Relaxed surfaces of TeAl4S8 (F-43m)

Miller indices refer to the conventional cell with roughly a = 10.2 Å. A slab's termination, or an adsorbate's site, needn't be the most stable one. Unless it was free, the lattice is the bulk crystal's, which may come from another functional.

A (311) slab (16 Al, 32 S and 4 Te atoms), relaxed in r2SCAN with the first 20 atoms held:
52
Lattice="7.2205 0 0 -3.6102 11.9738 0 0 0 27.1727" pbc="T T F"
Al 0 10.621 11.561
S 2.094 0.631 12.1
S 5.127 0.631 12.1
S 0 6.634 12.266
S 3.61 6.705 12.592
Al -1.586 8.23 12.914
Al 1.586 8.23 12.914
Al 3.61 2.309 13.288
Te 0 0 13.439
S 0 9.745 13.733
S 1.891 3.784 13.878
S 5.33 3.784 13.878
S 3.61 9.449 13.885
Al 3.61 5.178 14.64
S -2.094 7.162 15.178
S 2.094 7.162 15.178
S 3.61 1.192 15.345
S 0 1.263 15.671
Al 2.024 2.787 15.992
Al 5.196 2.787 15.992
S 1.251 3.799 6.747
Al -0.141 2.846 8.108
S 4.892 3.388 8.105
Al 1.32 5.145 8.504
S -0.357 6.681 8.506
S 6.986 0.708 8.888
S 3.123 6.442 8.884
S 3.291 0.183 9.096
Al 4.942 1.544 9.697
Al 1.7 1.539 10.004
Te 4.737 5.16 10.004
S 0.657 3.638 10.147
Al -0.012 7.876 10.355
S 1.712 9.29 10.748
S -1.75 9.28 10.798
S 3.708 3.058 10.973
Al 3.583 8.839 16.382
Te -0.013 6.673 16.617
S 3.607 4.311 16.805
S -1.913 10.351 16.848
S 1.88 10.375 16.842
S -0.011 4.356 16.863
Al 3.605 11.761 17.687
S 1.562 1.754 18.175
S 5.659 1.763 18.18
S 3.561 7.824 18.473
Al -1.967 9.442 18.936
Al 1.88 9.497 18.943
Te 3.617 1.52 19.49
S -0.036 8.312 19.499
S 3.6 10.832 19.864
S 0.009 11.218 19.958

A (100) slab (12 Al, 24 S and 3 Te atoms), relaxed in r2SCAN with the first 13 atoms held:
39
Lattice="7.2205 0 0 0 7.2205 0 0 0 27.4322" pbc="T T F"
S 1.517 3.61 12.236
S 5.704 3.61 12.236
S 1.72 0 12.5
S 5.501 0 12.5
Al 0 1.586 12.595
Al 0 5.635 12.595
Te 3.61 3.61 13.716
Al 1.586 0 14.837
Al 5.635 0 14.837
S 0 1.72 14.932
S 0 5.501 14.932
S 3.61 1.517 15.197
S 3.61 5.704 15.197
S 2.217 0 7.077
S 5.003 0 7.077
S 1.965 3.61 7.422
S 5.256 3.61 7.422
Al 3.61 1.928 7.732
Al 3.61 5.293 7.732
Te 0 0 8.398
Al 1.992 3.61 9.776
Al 5.229 3.61 9.776
S 3.61 1.906 9.99
S 3.61 5.315 9.99
S 0 2.048 10.05
S 0 5.173 10.05
S 2.048 0 17.382
S 5.173 0 17.382
S 1.906 3.61 17.442
S 5.315 3.61 17.442
Al 3.61 1.992 17.656
Al 3.61 5.229 17.656
Te 0 0 19.035
Al 1.928 3.61 19.7
Al 5.293 3.61 19.7
S 3.61 1.965 20.01
S 3.61 5.256 20.01
S 0 2.217 20.356
S 0 5.003 20.356

A (210) slab (20 Al, 40 S and 5 Te atoms), relaxed in r2SCAN with the first 27 atoms held:
65
Lattice="10.2113 0 0 -5.1056 11.4165 0 0 0 27.3657" pbc="T T F"
Te 0 2.283 11.4
S 6.586 6.188 11.697
S 3.89 0.652 11.943
Al 6.227 0.779 11.901
S 8.731 0.297 12.062
S 1.216 6.306 12.051
Al -1.121 6.348 12.178
Al 3.984 2.785 12.904
S 6.322 2.827 13.031
S 3.625 8.836 13.021
S -1.216 8.481 13.139
Al 1.121 8.354 13.181
S 1.48 2.945 13.386
Te 5.106 6.85 13.683
S 1.48 10.754 13.98
S -1.216 5.218 14.227
Al 1.121 5.345 14.184
S 3.625 4.864 14.345
S -3.89 10.873 14.335
Al 3.984 10.915 14.462
Al -1.121 7.351 15.187
S 3.625 1.986 15.304
S 1.216 7.394 15.314
S 8.995 1.631 15.422
Al 1.121 1.504 15.465
S 6.586 7.512 15.669
Te 5.106 0 15.966
S 2.414 8.719 6.698
S -3.705 8.993 7.56
S -0.6 10.262 7.837
Al 4.251 9.023 7.894
S 2.365 1.392 8.545
Te 0.77 8.667 8.557
S 4.124 11.118 8.79
Al -3.798 10.891 8.917
S 6.282 1.849 9.727
S 4.228 7.629 9.697
Al 6.558 7.991 9.747
S -1.654 6.925 9.808
Al 3.991 1.82 9.991
Al 4.039 9.74 10.744
S 3.904 3.963 10.849
S -1.386 4.121 10.811
S 1.564 9.782 10.933
Al 6.243 3.789 11.031
S -3.771 9.9 10.983
Al -3.968 9.911 16.335
S 6.44 3.8 16.382
S 1.564 3.917 16.433
S 3.904 9.736 16.517
Al 4.039 3.96 16.622
S -1.386 9.579 16.555
Al 9.096 0.463 17.375
S 1.177 0.434 17.639
Al 6.558 5.709 17.618
S -1.654 6.775 17.557
S 4.228 6.071 17.669
Al 6.414 2.809 18.449
S 4.124 2.582 18.575
S 7.47 0.891 18.821
Te 0.77 5.033 18.809
S -0.6 3.438 19.528
Al 4.251 4.677 19.471
S 6.506 4.707 19.806
S 2.414 4.981 20.668
